Relaxed structures from a DFT study of a Si dangling bond (backed by three Si, a model of the Pb1 centre) near the interface of Si4O5N2 on Si(001)

They can include metastable forms and reference structures, such as a clean host or a free molecule. Learned potentials proposed many of the starting structures, and made any amorphous part.

A reaction's end (FH5N22O54Si154), relaxed in r2SCAN:
236
Lattice="11.5491 0 0 0 11.5491 0 -0.5436 -0.5228 28.8671" pbc="T T T"
O 10.911 7.278 0.167
O 0.402 11.328 0.312
O 3.304 11.293 0.333
Si 10.306 11.404 0.492
Si 2.197 3.556 0.646
Si 9.298 3.838 0.566
O 5.175 6.022 0.599
Si 4.949 11.242 0.623
Si 4.615 7.536 0.674
Si 5.197 3.282 0.82
Si 9.468 7.437 1.002
Si 2.315 7.619 1.112
Si 1.849 11.338 1.129
Si 9.562 1.781 1.802
O 5.624 8.079 1.83
Si 5.478 5.226 2.044
Si 1.775 5.526 2.017
Si 9.555 9.571 1.959
Si 5.484 1.454 2.128
Si 1.839 1.825 2.226
Si 9.371 5.508 2.229
Si 5.558 9.668 2.289
Si 1.816 9.446 2.45
Si 7.584 1.72 3.258
Si 11.352 1.857 3.406
Si 7.39 5.602 3.426
Si 11.393 5.557 3.431
Si 7.63 9.658 3.402
Si 3.646 5.571 3.497
Si 11.32 9.46 3.538
Si 3.698 1.727 3.627
Si 3.719 9.571 3.758
Si 7.496 3.646 4.737
Si 7.5 7.61 4.71
Si 7.587 -0.058 4.825
Si 11.349 7.495 4.82
Si 11.356 11.457 4.794
Si 3.694 3.692 4.91
Si 11.374 3.699 4.86
Si 3.703 7.514 4.882
Si 3.652 -0.091 5.06
Si 9.404 7.531 6.146
Si 9.475 -0.097 6.205
Si 1.743 3.683 6.235
Si 5.64 3.675 6.214
Si 9.412 3.699 6.167
Si 1.734 7.534 6.188
Si 5.644 7.556 6.192
Si 5.664 11.434 6.231
Si 1.67 -0.113 6.253
Si 9.416 5.627 7.546
Si 1.708 9.476 7.536
Si 9.443 9.481 7.514
Si 1.724 1.782 7.613
Si 5.626 1.774 7.6
Si 9.452 1.799 7.582
Si 1.744 5.628 7.579
Si 5.649 5.626 7.557
Si 5.617 9.485 7.555
Si 3.678 1.756 8.925
Si 3.696 5.634 8.917
Si 11.354 5.633 8.928
Si 3.647 9.498 8.872
Si 7.537 9.493 8.914
Si 11.357 9.488 8.906
Si 7.534 1.766 8.952
Si 11.366 1.783 8.963
Si 7.532 5.63 8.956
Si -0.175 -0.159 10.315
Si 3.658 -0.165 10.286
Si 7.522 -0.156 10.324
Si -0.174 3.699 10.299
Si 3.683 3.68 10.264
Si 7.52 3.686 10.286
Si -0.175 7.589 10.274
Si 3.659 7.599 10.255
Si 7.53 7.585 10.284
Si 9.437 3.648 11.623
Si 1.771 3.662 11.64
Si 5.595 3.689 11.635
Si 9.462 7.609 11.632
Si 5.581 7.663 11.612
Si 1.763 -0.168 11.69
Si 5.563 -0.157 11.665
Si 9.455 -0.151 11.685
Si 1.746 7.563 11.656
Si 9.479 5.618 12.846
Si 5.534 5.7 12.852
Si 5.56 1.761 13.021
Si 1.754 5.591 12.966
Si 1.745 1.758 13.063
Si 9.442 1.763 13.06
Si 1.802 9.465 13.082
Si 5.613 9.527 13.114
Si 9.447 9.498 13.078
Si 7.513 5.779 14.046
Si -0.215 5.441 14.253
Si 3.691 5.677 14.313
Si -0.185 1.711 14.445
Si 7.478 1.727 14.385
Si 3.672 1.814 14.442
Si -0.153 9.423 14.401
Si 3.711 9.462 14.531
Si 7.554 9.628 14.517
Si 7.324 3.861 15.288
Si -0.128 7.367 15.53
Si 7.525 7.553 15.593
Si -0.186 -0.236 15.814
Si 3.733 -0.1 15.823
Si -0.267 3.615 15.84
Si 3.608 3.81 15.751
Si 3.73 7.476 15.877
Si 7.618 -0.013 16.062
Si 9.063 3.861 16.75
Si 5.62 4.447 16.804
Si 9.483 7.088 16.777
Si 1.68 6.881 16.933
Si 1.745 0.174 17.031
H 1.729 1.673 17.043
Si 5.775 6.801 16.95
Si 1.7 4.373 17.07
Si 5.577 -0.043 17.319
N 9.282 5.431 17.41
Si 9.677 -0.04 17.48
O 8.299 2.762 17.783
O 1.364 7.847 18.232
O 5.359 10.108 18.218
N 5.647 1.343 18.436
O 6.037 3.954 18.351
N 9.769 7.635 18.417
O 10.239 1.121 18.532
O 6.275 6.976 18.508
O 9.467 10.235 18.466
Si 6.898 2.599 18.612
O 1.982 3.706 18.552
Si 9.696 6.005 18.946
Si 1.84 -0.057 19.367
Si 9.38 8.935 19.426
O 11.13 5.438 19.452
N 3.556 -0.107 19.623
O 3.409 8.664 19.571
Si 4.423 9.935 19.561
Si 1.799 8.371 19.693
Si 4.536 1.317 19.8
Si 7.129 7.057 19.887
Si 10.862 1.324 20.037
N 1.041 1.484 19.955
Si 1.92 3.034 20.032
N 7.792 8.66 20.017
O 7.402 2.317 20.115
N 8.476 5.916 20.118
N 1.178 9.988 20.058
N 3.481 2.523 20.576
O 1.347 7.096 20.68
O 7.554 -0.306 20.805
Si 0.437 5.694 20.815
O 10.363 9.025 20.768
O 5.407 9.699 20.822
O 10.591 -0.006 20.906
O 10.142 2.505 20.894
H 6.136 6.826 20.936
O 1.317 4.287 20.972
Si 7.013 9.74 21.075
Si 7.046 1.18 21.239
Si -0.112 10.197 21.182
N 5.366 1.155 21.352
Si 9.003 5.641 21.725
N 10.735 5.857 22.018
H 2.895 0.527 22.095
Si 3.878 1.614 22.081
O 8.607 4.153 22.223
Si 9.247 2.674 22.262
O 7.999 1.644 22.46
O 8.1 6.7 22.552
O 7.324 9.275 22.609
O 0.532 10.39 22.667
Si 7.238 7.82 23.322
O 5.652 7.43 23.365
O 10.173 2.46 23.561
O 3.952 2.05 23.652
Si 10.954 6.147 23.706
H 1.105 4.57 23.765
O 10.827 7.735 24.052
Si 1.003 10.904 24.159
H 7.072 4.39 24.332
N 0.839 5.401 24.278
O 3.248 8.126 24.302
O 2.514 -0.061 24.367
O 9.636 5.536 24.451
O 0.057 0.574 24.626
Si 4.71 7.52 24.677
Si 3.584 1.038 24.917
Si 10.48 1.68 24.939
N 7.842 7.751 24.926
N 0.874 9.496 25.111
N 7.106 4.956 25.168
Si 8.385 6.086 25.324
Si 10.904 8.755 25.321
O 4.916 0.263 25.419
O 4.595 6.035 25.365
O 9.789 9.923 25.397
Si 2.196 8.508 25.502
O 9.203 0.927 25.594
N 5.38 8.613 25.828
Si 1.339 5.53 25.927
O 10.989 2.795 25.979
Si 7.06 8.828 26.042
N 7.274 10.551 26.028
O 3.035 1.945 26.14
O 1.79 7.062 26.091
Si 5.727 5.152 26.16
Si 8.905 11.014 26.228
O 2.474 4.465 26.379
O 2.952 9.364 26.636
Si 5.929 -0.087 26.654
O 10.848 7.921 26.694
N 5.096 3.677 26.789
N 8.874 6.148 26.949
Si 3.402 3.29 27.007
N 0.01 5.259 27.002
Si 4.44 9.092 27.168
O 6.48 1.294 27.304
Si -0.396 3.626 27.349
O 6.29 6.04 27.412
Si 10.47 6.52 27.425
O 7.457 8.378 27.56
O 9.248 11.002 27.82
Si 6.078 2.756 27.92
Si 7.629 6.789 27.947
N 5.09 10.53 27.878
O 0.724 2.832 28.193
O 4.343 7.883 28.224
O 9.898 3.605 28.335
O 7.437 3.443 28.466
F 1.227 7.485 28.515
N 3.191 2.995 28.727

A reaction's end (FH7N22O55Si154), relaxed in HSE06:
239
Lattice="11.5491 0 0 0 11.5491 0 -0.5436 -0.5228 28.8671" pbc="T T T"
O 10.891 7.316 0.174
Si 2.213 3.567 0.65
Si 9.282 3.852 0.578
O 5.195 6.028 0.615
O 3.513 11.238 0.554
Si 10.059 11.424 0.631
Si 4.635 7.538 0.722
Si 5.124 11.228 0.714
O 0.108 11.352 0.738
Si 5.207 3.292 0.825
Si 1.833 11.335 0.895
Si 9.445 7.446 1.013
Si 2.334 7.597 1.156
Si 9.46 1.832 1.868
O 5.674 8.06 1.856
Si 1.789 5.51 2.044
Si 9.457 9.546 2.032
Si 1.844 1.771 2.126
Si 5.483 5.229 2.061
Si 5.529 1.488 2.165
Si 9.372 5.519 2.238
Si 1.803 9.501 2.342
Si 5.625 9.633 2.36
Si 7.563 1.768 3.344
Si 11.363 1.847 3.354
Si 11.398 5.558 3.439
Si 3.651 5.565 3.515
Si 7.395 5.602 3.45
Si 11.328 9.468 3.494
Si 7.625 9.617 3.526
Si 3.674 1.712 3.583
Si 3.689 9.574 3.702
Si 7.492 3.671 4.794
Si 11.38 3.679 4.837
Si 11.357 7.513 4.804
Si 7.498 7.58 4.778
Si 11.353 11.458 4.763
Si 7.585 -0.045 4.869
Si 3.686 3.668 4.897
Si 3.69 7.53 4.866
Si 3.647 11.45 5.029
Si 1.667 -0.113 6.229
Si 5.645 -0.113 6.235
Si 9.493 -0.091 6.21
Si 1.74 3.681 6.226
Si 5.617 3.677 6.23
Si 9.432 3.699 6.176
Si 1.731 7.538 6.183
Si 9.428 7.527 6.161
Si 5.617 7.554 6.208
Si 1.708 9.484 7.525
Si 9.451 9.486 7.516
Si 1.724 1.777 7.601
Si 5.617 1.773 7.607
Si 9.463 1.8 7.588
Si 1.742 5.628 7.57
Si 5.625 5.627 7.568
Si 9.437 5.625 7.556
Si 5.61 9.489 7.56
Si 3.67 1.758 8.925
Si 7.536 1.765 8.947
Si 3.683 5.637 8.927
Si 7.532 5.632 8.943
Si 11.365 5.634 8.936
Si 3.64 9.504 8.872
Si 7.538 9.497 8.908
Si 11.363 9.493 8.905
Si 11.375 1.784 8.964
Si -0.17 -0.156 10.314
Si 3.655 -0.162 10.286
Si 7.525 -0.154 10.32
Si -0.165 3.7 10.3
Si 3.678 3.681 10.265
Si 7.522 3.689 10.275
Si -0.168 7.595 10.273
Si 3.653 7.606 10.255
Si 7.532 7.587 10.274
Si 1.773 3.666 11.645
Si 5.597 3.691 11.625
Si 9.44 3.652 11.613
Si 9.464 7.616 11.622
Si 5.582 7.669 11.601
Si 1.764 -0.163 11.692
Si 5.565 -0.154 11.66
Si 9.458 -0.147 11.681
Si 1.747 7.571 11.659
Si 9.486 5.623 12.834
Si 5.537 5.703 12.836
Si 5.565 1.766 13.013
Si 1.758 5.598 12.963
Si 1.748 1.763 13.063
Si 9.445 1.77 13.052
Si 1.804 9.471 13.084
Si 5.616 9.53 13.107
Si 9.449 9.502 13.071
Si 7.516 5.784 14.027
Si -0.212 5.451 14.245
Si 3.7 5.681 14.302
Si -0.183 1.722 14.438
Si 7.482 1.733 14.376
Si 3.677 1.82 14.434
Si -0.153 9.43 14.399
Si 3.715 9.466 14.525
Si 7.556 9.634 14.511
Si 7.332 3.872 15.274
Si -0.122 7.373 15.528
Si 7.532 7.552 15.576
Si 3.615 3.818 15.737
Si -0.185 -0.222 15.806
Si 3.735 -0.093 15.813
Si -0.263 3.629 15.828
Si 3.742 7.476 15.864
Si 7.619 -0.004 16.053
Si 9.066 3.872 16.741
Si 5.626 4.456 16.785
Si 9.485 7.087 16.766
Si 5.788 6.805 16.94
Si 1.694 6.885 16.919
Si 1.747 0.196 17.017
H 1.73 1.696 17.015
Si 1.707 4.381 17.054
Si 5.575 -0.029 17.311
N 9.289 5.437 17.412
Si 9.68 -0.026 17.473
O 8.296 2.766 17.761
O 1.398 7.845 18.226
O 5.359 10.129 18.214
O 6.037 3.958 18.33
N 5.644 1.357 18.423
N 9.761 7.645 18.404
O 9.474 10.243 18.449
O 10.238 1.124 18.537
O 1.982 3.72 18.541
O 6.294 6.987 18.496
Si 6.898 2.608 18.592
Si 9.698 6.022 18.943
Si 1.846 -0.04 19.353
Si 9.387 8.949 19.411
O 11.129 5.465 19.459
N 3.559 -0.089 19.614
O 3.422 8.683 19.576
Si 4.429 9.957 19.557
Si 1.817 8.382 19.683
Si 4.538 1.335 19.785
N 1.046 1.499 19.943
Si 7.141 7.079 19.877
Si 10.87 1.329 20.035
Si 1.922 3.052 20.019
N 7.802 8.682 20.011
N 1.194 10 20.048
O 7.404 2.326 20.094
N 8.485 5.942 20.122
N 3.48 2.535 20.567
O 1.359 7.114 20.675
O 10.379 9.039 20.746
O 7.559 -0.287 20.814
Si 0.446 5.717 20.811
O 5.417 9.724 20.814
O 10.618 0 20.908
O 10.15 2.495 20.909
H 6.145 6.855 20.927
O 1.321 4.308 20.96
Si 7.019 9.759 21.068
Si 7.044 1.2 21.224
Si -0.094 10.2 21.17
N 5.366 1.175 21.332
Si 9.015 5.663 21.726
N 10.749 5.889 22.022
H 2.901 0.536 22.088
Si 3.882 1.624 22.065
O 8.638 4.17 22.217
Si 9.248 2.681 22.265
O 7.981 1.676 22.449
O 8.101 6.711 22.555
O 7.327 9.286 22.6
O 0.54 10.38 22.669
Si 7.242 7.837 23.316
O 5.656 7.456 23.37
O 3.971 2.049 23.64
O 10.148 2.446 23.579
H 1.154 4.628 23.747
Si 10.959 6.165 23.71
O 10.839 7.754 24.071
Si 1.005 10.919 24.148
H 7.09 4.402 24.338
N 0.837 5.418 24.29
O 3.27 8.152 24.313
O 2.507 -0.035 24.37
O 9.635 5.567 24.444
O 0.045 0.57 24.631
Si 4.729 7.531 24.689
Si 3.595 1.059 24.911
N 7.839 7.774 24.922
Si 10.473 1.681 24.958
N 0.89 9.518 25.137
N 7.114 4.979 25.165
Si 8.387 6.111 25.322
Si 10.914 8.76 25.34
O 4.898 0.255 25.438
O 4.609 6.047 25.36
Si 2.21 8.505 25.495
O 9.814 9.934 25.475
O 9.218 0.923 25.642
Si 1.335 5.538 25.939
N 5.377 8.62 25.852
O 10.987 2.797 25.993
Si 7.061 8.843 26.047
N 7.276 10.562 26.025
O 3.05 1.975 26.125
O 1.805 7.072 26.087
Si 5.739 5.165 26.16
Si 8.896 11.021 26.283
O 2.478 4.484 26.385
Si 5.934 -0.078 26.662
O 10.892 7.938 26.719
O 2.962 9.372 26.662
N 5.103 3.697 26.788
N 8.885 6.182 26.941
Si 3.41 3.311 27.013
N -0.003 5.271 27
Si 4.476 9.1 27.217
O 6.473 1.312 27.292
Si -0.4 3.635 27.361
O 6.299 6.061 27.402
Si 10.474 6.539 27.442
H 1.916 10.32 27.438
O 7.463 8.392 27.557
H 0.327 10.575 27.582
Si 6.081 2.773 27.921
Si 7.636 6.805 27.945
N 5.144 10.529 27.902
O 1.195 10.809 27.922
O 9.222 11.001 27.877
O 0.749 2.874 28.185
O 4.338 7.906 28.272
O 9.908 3.587 28.361
O 7.443 3.458 28.45
F 1.276 7.376 28.523
N 3.207 3.008 28.725

A reaction's end (FH7N22O55Si154), relaxed in HSE06:
239
Lattice="11.5491 0 0 0 11.5491 0 -0.5436 -0.5228 28.8671" pbc="T T T"
O 10.887 7.151 0.095
Si 10.479 11.171 0.332
O 0.502 0.171 0.379
O 3.339 11.358 0.383
Si 9.306 3.747 0.597
O 5.106 6.06 0.632
Si 2.214 3.582 0.678
Si 4.585 7.579 0.711
Si 4.977 11.275 0.658
Si 5.195 3.309 0.84
Si 9.479 7.404 0.995
Si 2.305 7.714 1.243
Si 1.906 11.504 1.197
Si 9.579 1.662 1.766
O 5.606 8.118 1.843
Si 1.757 5.568 2.03
Si 9.551 9.562 1.977
Si 5.461 5.258 2.064
Si 5.523 1.493 2.163
Si 9.374 5.474 2.215
Si 1.892 1.931 2.346
Si 5.571 9.702 2.323
Si 1.804 9.58 2.518
Si 7.641 1.748 3.265
Si 11.33 1.885 3.404
Si 7.4 5.617 3.429
Si 11.377 5.573 3.449
Si 7.646 9.666 3.431
Si 3.637 5.611 3.518
Si 11.297 9.485 3.577
Si 3.763 1.786 3.692
Si 3.733 9.628 3.795
Si 7.502 3.664 4.749
Si 7.505 7.622 4.724
Si 11.357 -0.053 4.808
Si 7.598 -0.029 4.833
Si 11.357 7.512 4.838
Si 11.379 3.712 4.873
Si 3.704 7.554 4.899
Si 3.716 3.748 4.957
Si 3.675 -0.043 5.106
Si 9.481 -0.069 6.219
Si 5.665 3.72 6.245
Si 9.417 3.729 6.178
Si 1.737 7.554 6.206
Si 5.652 7.579 6.205
Si 9.409 7.552 6.159
Si 1.672 -0.088 6.265
Si 5.691 -0.088 6.257
Si 1.746 3.709 6.251
Si 1.715 9.5 7.545
Si 9.451 9.505 7.521
Si 1.729 1.806 7.625
Si 5.636 1.806 7.615
Si 9.456 1.827 7.591
Si 1.753 5.65 7.595
Si 5.66 5.661 7.583
Si 9.424 5.652 7.56
Si 5.629 9.508 7.569
Si 3.685 1.776 8.931
Si 3.704 5.656 8.932
Si 11.361 5.656 8.939
Si 3.655 9.518 8.878
Si 7.549 9.513 8.924
Si 11.363 9.509 8.912
Si 7.543 1.792 8.964
Si 11.37 1.806 8.97
Si 7.545 5.66 8.973
Si -0.169 -0.138 10.318
Si 3.664 -0.147 10.289
Si 7.53 -0.135 10.329
Si -0.167 3.72 10.304
Si 3.69 3.698 10.27
Si 7.529 3.71 10.293
Si -0.167 7.612 10.28
Si 3.665 7.621 10.263
Si 7.542 7.61 10.297
Si 1.777 3.679 11.642
Si 5.602 3.704 11.636
Si 9.445 3.666 11.626
Si 9.473 7.631 11.639
Si 5.588 7.683 11.615
Si 1.768 -0.151 11.691
Si 5.569 -0.142 11.666
Si 9.462 -0.134 11.688
Si 1.753 7.582 11.66
Si 9.489 5.636 12.845
Si 5.54 5.714 12.845
Si 5.567 1.775 13.017
Si 1.761 5.608 12.964
Si 1.751 1.775 13.061
Si 9.449 1.781 13.059
Si 1.807 9.482 13.083
Si 5.619 9.543 13.114
Si 9.454 9.517 13.082
Si 7.519 5.79 14.035
Si -0.207 5.454 14.25
Si 3.701 5.688 14.304
Si -0.179 1.727 14.441
Si 7.483 1.737 14.378
Si 3.679 1.827 14.435
Si -0.147 9.436 14.401
Si 3.716 9.473 14.527
Si 7.558 9.643 14.516
Si 7.33 3.873 15.276
Si -0.121 7.377 15.528
Si 7.529 7.559 15.58
Si 3.616 3.822 15.738
Si -0.183 -0.219 15.805
Si 3.735 -0.086 15.813
Si -0.262 3.63 15.833
Si 3.74 7.481 15.864
Si 7.618 0.002 16.056
Si 9.063 3.868 16.741
Si 5.626 4.455 16.789
Si 9.482 7.087 16.761
Si 5.784 6.806 16.939
Si 1.694 6.88 16.915
Si 1.748 0.201 17.015
H 1.73 1.7 17.016
Si 1.71 4.377 17.057
Si 5.573 -0.027 17.313
N 9.28 5.437 17.403
Si 9.678 -0.03 17.468
O 8.295 2.766 17.767
O 1.391 7.837 18.222
O 5.356 10.126 18.208
O 6.037 3.955 18.334
N 5.642 1.354 18.431
N 9.754 7.641 18.399
O 9.462 10.238 18.44
O 10.24 1.113 18.535
O 1.993 3.713 18.541
O 6.283 6.986 18.497
Si 6.897 2.604 18.599
Si 9.687 6.018 18.935
Si 1.847 -0.044 19.348
O 11.119 5.453 19.441
Si 9.38 8.946 19.404
N 3.559 -0.094 19.613
O 3.419 8.675 19.567
Si 4.426 9.951 19.55
Si 1.813 8.377 19.675
Si 4.538 1.328 19.796
N 1.047 1.494 19.938
Si 7.134 7.075 19.874
Si 10.873 1.319 20.031
Si 1.924 3.044 20.02
N 7.797 8.675 20.009
N 1.191 9.994 20.032
O 7.4 2.315 20.1
N 8.476 5.934 20.116
N 3.476 2.521 20.581
O 1.351 7.106 20.669
O 10.376 9.033 20.732
O 7.555 -0.301 20.83
Si 0.435 5.708 20.791
O 5.41 9.714 20.808
O 10.627 -0.006 20.913
O 10.15 2.491 20.891
O 1.323 4.311 20.95
H 6.14 6.851 20.926
Si 7.011 9.745 21.07
Si 7.046 1.191 21.235
Si -0.093 10.186 21.161
N 5.366 1.168 21.345
Si 9.005 5.645 21.716
N 10.742 5.874 22.005
H 2.904 0.495 22.082
Si 3.871 1.595 22.076
O 8.643 4.155 22.217
Si 9.265 2.669 22.259
O 7.998 1.666 22.45
O 8.075 6.669 22.565
O 7.3 9.251 22.599
O 0.559 10.332 22.651
Si 7.208 7.803 23.313
O 5.619 7.422 23.371
O 10.193 2.439 23.553
H 1.522 5.253 23.639
O 3.934 2.011 23.652
Si 10.927 6.218 23.683
O 10.694 7.82 23.91
Si 0.999 10.844 24.148
H 7.009 4.384 24.288
N 0.845 5.573 24.318
O 3.199 8.001 24.348
O 2.495 -0.099 24.383
O 9.658 5.568 24.469
O 0.023 0.487 24.601
Si 4.705 7.477 24.702
Si 3.569 1.01 24.923
Si 10.469 1.616 24.911
N 7.8 7.733 24.919
N 7.081 4.932 25.132
N 0.85 9.41 25.098
Si 8.345 6.07 25.288
Si 10.852 8.701 25.267
O 4.895 0.231 25.429
O 4.593 5.99 25.364
O 9.155 0.869 25.478
Si 2.187 8.469 25.53
O 9.769 9.859 25.506
N 5.348 8.592 25.842
O 10.991 2.665 26.011
Si 1.322 5.505 25.968
O 3.033 1.93 26.141
Si 7.036 8.808 26.052
N 7.256 10.525 26.054
Si 5.725 5.114 26.163
Si 8.884 11.018 26.245
O 1.854 7.044 26.336
O 2.474 4.445 26.362
O 10.886 7.659 26.496
O 2.936 9.375 26.622
Si 5.914 -0.101 26.666
N 5.095 3.648 26.794
N 8.796 6.079 26.92
Si 3.403 3.27 27.014
N -0.012 5.15 26.984
Si 4.422 9.103 27.184
O 6.447 1.28 27.31
Si -0.401 3.509 27.369
O 6.254 6.008 27.42
Si 10.389 6.365 27.359
O 7.432 8.333 27.556
H 1.452 7.481 27.672
O 9.244 -0.358 27.809
Si 6.077 2.739 27.944
N 5.08 10.523 27.895
Si 7.599 6.749 27.955
O 0.737 2.792 28.241
O 4.267 7.898 28.236
O 9.886 3.536 28.335
O 7.439 3.396 28.498
F 10.505 9.192 28.506
O 1.156 7.824 28.586
H 0.297 8.326 28.555
N 3.195 3.013 28.734

A reaction's end (FH5N22O54Si154), relaxed in HSE06:
236
Lattice="11.5491 0 0 0 11.5491 0 -0.5436 -0.5228 28.8671" pbc="T T T"
O 10.907 7.263 0.162
O 0.396 11.334 0.339
O 3.299 11.292 0.353
Si 10.303 11.404 0.515
Si 9.298 3.825 0.569
O 5.179 6.029 0.623
Si 4.942 11.239 0.631
Si 2.196 3.564 0.658
Si 4.622 7.541 0.703
Si 5.18 3.289 0.826
Si 9.47 7.433 0.997
Si 2.324 7.613 1.146
Si 1.846 11.341 1.147
Si 9.565 1.78 1.822
O 5.631 8.084 1.855
Si 1.784 5.521 2.047
Si 9.56 9.565 1.97
Si 5.479 1.458 2.131
Si 5.475 5.226 2.06
Si 1.844 1.83 2.239
Si 9.375 5.504 2.229
Si 5.558 9.673 2.304
Si 1.815 9.449 2.465
Si 7.582 1.719 3.265
Si 11.356 1.86 3.419
Si 7.396 5.598 3.434
Si 11.393 5.555 3.443
Si 7.634 9.657 3.41
Si 3.651 5.571 3.519
Si 3.702 1.728 3.638
Si 11.319 9.459 3.552
Si 3.72 9.573 3.77
Si 7.498 3.643 4.745
Si 7.503 7.609 4.715
Si 7.59 -0.057 4.831
Si 11.351 7.493 4.83
Si 11.358 11.458 4.801
Si 3.7 3.69 4.923
Si 11.376 3.7 4.871
Si 3.706 7.516 4.894
Si 3.655 -0.089 5.071
Si 9.478 -0.095 6.21
Si 1.746 3.684 6.243
Si 5.646 3.674 6.224
Si 9.413 3.698 6.174
Si 1.736 7.534 6.195
Si 9.405 7.53 6.152
Si 5.649 7.556 6.198
Si 5.669 11.434 6.236
Si 1.671 -0.112 6.26
Si 1.711 9.477 7.54
Si 9.445 9.482 7.516
Si 1.726 1.782 7.618
Si 5.631 1.773 7.605
Si 9.455 1.799 7.588
Si 1.747 5.629 7.584
Si 5.653 5.627 7.561
Si 9.418 5.627 7.55
Si 5.622 9.486 7.559
Si 3.681 1.756 8.926
Si 3.7 5.636 8.92
Si 11.356 5.634 8.93
Si 3.651 9.499 8.873
Si 7.541 9.494 8.916
Si 11.359 9.49 8.907
Si 7.538 1.765 8.956
Si 11.369 1.783 8.966
Si 7.535 5.631 8.959
Si -0.172 -0.158 10.315
Si 3.661 -0.165 10.286
Si 7.526 -0.157 10.326
Si -0.171 3.7 10.299
Si 3.687 3.68 10.262
Si 7.524 3.686 10.285
Si -0.172 7.591 10.273
Si 3.662 7.601 10.254
Si 7.534 7.587 10.284
Si 9.441 3.649 11.62
Si 1.775 3.664 11.637
Si 5.598 3.687 11.63
Si 9.466 7.613 11.63
Si 5.583 7.666 11.608
Si 1.766 -0.167 11.689
Si 5.566 -0.158 11.664
Si 9.459 -0.15 11.685
Si 1.749 7.565 11.654
Si 9.485 5.62 12.839
Si 5.537 5.699 12.84
Si 5.564 1.762 13.016
Si 1.758 5.594 12.96
Si 1.748 1.761 13.058
Si 9.446 1.766 13.056
Si 1.804 9.466 13.08
Si 5.616 9.527 13.111
Si 9.45 9.499 13.076
Si 7.516 5.78 14.03
Si -0.21 5.445 14.246
Si 3.698 5.676 14.302
Si -0.182 1.716 14.438
Si 7.481 1.727 14.378
Si 3.676 1.815 14.434
Si -0.151 9.425 14.399
Si 3.713 9.46 14.525
Si 7.556 9.63 14.514
Si 7.33 3.865 15.275
Si -0.124 7.367 15.527
Si 7.53 7.547 15.578
Si 3.612 3.813 15.737
Si -0.186 -0.228 15.804
Si 3.732 -0.098 15.812
Si -0.265 3.622 15.829
Si 3.739 7.47 15.863
Si 7.617 -0.009 16.055
Si 9.063 3.865 16.741
Si 5.624 4.448 16.786
Si 9.483 7.08 16.766
Si 5.785 6.798 16.94
Si 1.692 6.876 16.917
Si 1.745 0.192 17.016
H 1.728 1.692 17.007
Si 1.705 4.373 17.055
Si 5.57 -0.035 17.312
N 9.287 5.43 17.408
Si 9.677 -0.035 17.471
O 8.291 2.76 17.76
O 1.392 7.836 18.221
O 5.352 10.121 18.209
O 6.035 3.95 18.33
N 5.638 1.35 18.423
N 9.756 7.638 18.401
O 9.466 10.234 18.444
O 10.235 1.117 18.53
O 1.98 3.71 18.539
O 6.289 6.981 18.494
Si 6.894 2.598 18.594
Si 9.693 6.015 18.942
Si 1.841 -0.048 19.351
Si 9.38 8.942 19.411
O 11.124 5.457 19.453
N 3.554 -0.097 19.61
O 3.416 8.673 19.568
Si 4.423 9.948 19.554
Si 1.81 8.373 19.68
Si 4.532 1.327 19.788
N 1.04 1.491 19.938
Si 7.135 7.071 19.877
Si 10.865 1.32 20.032
Si 1.916 3.043 20.019
N 7.796 8.673 20.01
N 1.187 9.991 20.036
O 7.401 2.311 20.093
N 8.478 5.933 20.118
N 3.474 2.526 20.567
O 1.352 7.105 20.67
O 10.375 9.03 20.741
O 7.551 -0.301 20.82
Si 0.438 5.708 20.81
O 5.41 9.713 20.81
O 10.61 -0.012 20.897
O 10.145 2.485 20.905
H 6.135 6.846 20.923
O 1.313 4.298 20.955
Si 7.011 9.745 21.072
Si 7.04 1.189 21.227
Si -0.098 10.192 21.165
N 5.361 1.169 21.333
Si 9.006 5.652 21.723
N 10.738 5.877 22.016
H 2.898 0.523 22.082
Si 3.874 1.614 22.068
O 8.627 4.158 22.208
Si 9.244 2.673 22.263
O 7.98 1.665 22.449
O 8.086 6.696 22.55
O 7.31 9.266 22.602
O 0.546 10.374 22.652
Si 7.224 7.816 23.318
O 5.64 7.43 23.369
O 3.955 2.04 23.641
O 10.146 2.448 23.576
H 1.114 4.588 23.748
Si 10.947 6.153 23.707
O 10.819 7.735 24.069
Si 1.001 10.895 24.146
H 7.07 4.383 24.342
N 0.825 5.399 24.278
O 3.246 8.115 24.313
O 2.502 -0.05 24.359
O 9.623 5.544 24.438
O 0.038 0.553 24.601
Si 4.708 7.515 24.687
Si 3.583 1.038 24.909
Si 10.475 1.661 24.944
N 7.824 7.751 24.922
N 0.875 9.491 25.107
N 7.105 4.955 25.172
Si 8.378 6.092 25.317
Si 10.907 8.751 25.337
O 4.903 0.252 25.42
O 4.603 6.033 25.373
O 9.784 9.907 25.437
Si 2.191 8.495 25.507
O 9.207 0.909 25.615
N 5.372 8.609 25.84
Si 1.328 5.52 25.925
O 11.004 2.762 25.988
Si 7.051 8.826 26.046
N 7.266 10.548 26.044
O 3.047 1.953 26.131
O 1.779 7.051 26.089
Si 5.732 5.151 26.168
Si 8.9 11.004 26.256
O 2.466 4.46 26.376
O 2.944 9.339 26.648
Si 5.913 -0.093 26.659
O 10.866 7.911 26.705
N 5.094 3.682 26.799
N 8.876 6.157 26.938
Si 3.4 3.293 27.006
N -0.003 5.243 26.993
Si 4.433 9.084 27.182
O 6.45 1.291 27.309
Si -0.406 3.611 27.349
O 6.298 6.032 27.421
Si 10.47 6.512 27.423
O 7.453 8.374 27.558
O 9.237 10.999 27.848
Si 6.064 2.751 27.931
Si 7.635 6.789 27.941
N 5.077 10.526 27.886
O 0.705 2.844 28.224
O 9.872 3.584 28.313
O 4.344 7.89 28.254
O 7.42 3.415 28.498
F 1.242 7.44 28.543
N 3.182 3.003 28.726
